Relaxed surfaces of AlCdLi2 (F-43m)

Miller indices refer to the conventional cell with roughly a = 6.5 Å. A slab's termination, or an adsorbate's site, needn't be the most stable one. Unless it was free, the lattice is the bulk crystal's, which may come from another functional.

A (111) slab (4 Al, 4 Cd and 8 Li atoms), relaxed in r2SCAN with the first 6 atoms held:
16
Lattice="4.5755 0 0 -2.2878 3.9625 0 0 0 28.3896" pbc="T T F"
Cd 0 0 11.86
Al 0 2.642 12.794
Li 2.288 1.321 13.728
Li 0 0 14.662
Cd 0 2.642 15.596
Al 2.288 1.321 16.53
Li 0 2.642 7.342
Cd 2.288 1.321 8.388
Al 0 0 8.866
Li 0 2.642 10.04
Li 2.288 1.321 11.099
Li 0 0 17.288
Li 0 2.642 18.351
Cd 2.288 1.321 19.517
Al 0 0 20.009
Li 0 2.642 21.092

A (110) slab (7 Al, 7 Cd and 14 Li atoms), relaxed in r2SCAN:
28
Lattice="4.5755 0 0 0 6.4708 0 0 0 28.1066" pbc="T T F"
Li 2.288 4.988 7.146
Al 0 0.093 7.214
Li 0 3.124 7.218
Cd 2.288 1.461 7.311
Al 2.288 3.254 9.399
Cd 0 4.868 9.42
Li 0 1.628 9.57
Li 2.288 6.431 9.614
Al 0 0.001 11.772
Cd 2.288 1.636 11.762
Li 0 3.256 11.779
Li 2.288 4.834 11.8
Li 2.288 0.016 14.053
Li 0 1.628 14.053
Al 2.288 3.223 14.053
Cd 0 4.873 14.053
Al 0 0.001 16.335
Cd 2.288 1.636 16.345
Li 0 3.256 16.328
Li 2.288 4.834 16.306
Li 0 1.628 18.537
Li 2.288 6.431 18.492
Al 2.288 3.254 18.708
Cd 0 4.868 18.686
Cd 2.288 1.461 20.796
Al 0 0.093 20.893
Li 0 3.124 20.888
Li 2.288 4.988 20.961

A (331) slab (7 Al, 7 Cd and 14 Li atoms), relaxed in r2SCAN with the first 10 atoms held:
28
Lattice="4.5755 0 0 2.2878 9.9721 0 0 0 24.4004" pbc="T T F"
Cd 2.288 8.922 10.53
Al 4.576 7.348 10.901
Li 2.288 5.773 11.272
Li 4.576 4.199 11.643
Cd 2.288 2.624 12.015
Al 4.576 1.05 12.386
Li 4.576 9.447 12.757
Li 2.288 7.873 13.128
Cd 4.576 6.298 13.499
Al 2.288 4.724 13.87
Li 4.576 3.096 7.332
Cd 2.288 1.381 7.821
Al 4.576 0.025 7.962
Li 4.576 8.457 8.292
Li 2.288 6.775 8.634
Al 2.288 3.75 9.238
Cd 4.576 5.259 9.167
Li 4.576 2.136 9.84
Li 2.288 0.454 10.355
Li 4.576 3.181 14.055
Li 2.288 1.484 14.523
Cd 2.288 9.901 15.151
Al 4.576 8.364 15.251
Li 2.288 6.944 15.834
Li 4.576 5.152 16.009
Cd 2.288 3.54 16.381
Al 4.576 2.25 16.639
Li 2.288 0.511 17.128

A (100) slab (5 Al, 5 Cd and 10 Li atoms), relaxed in r2SCAN with the first 8 atoms held:
20
Lattice="4.5755 0 0 0 4.5755 0 0 0 28.9393" pbc="T T F"
Al 0 0 12.043
Li 2.288 2.288 12.043
Li 2.288 0 13.661
Cd 0 2.288 13.661
Li 0 0 15.278
Al 2.288 2.288 15.278
Cd 2.288 0 16.896
Li 0 2.288 16.896
Li 2.288 0 7.014
Cd 0 2.288 7.323
Al 2.288 2.288 8.737
Li 0 0 8.877
Cd 2.288 0 10.396
Li 0 2.288 10.459
Al 0 0 18.55
Li 2.288 2.288 18.499
Li 2.288 0 20.096
Cd 0 2.288 20.177
Al 2.288 2.288 21.596
Li 0 0 21.94
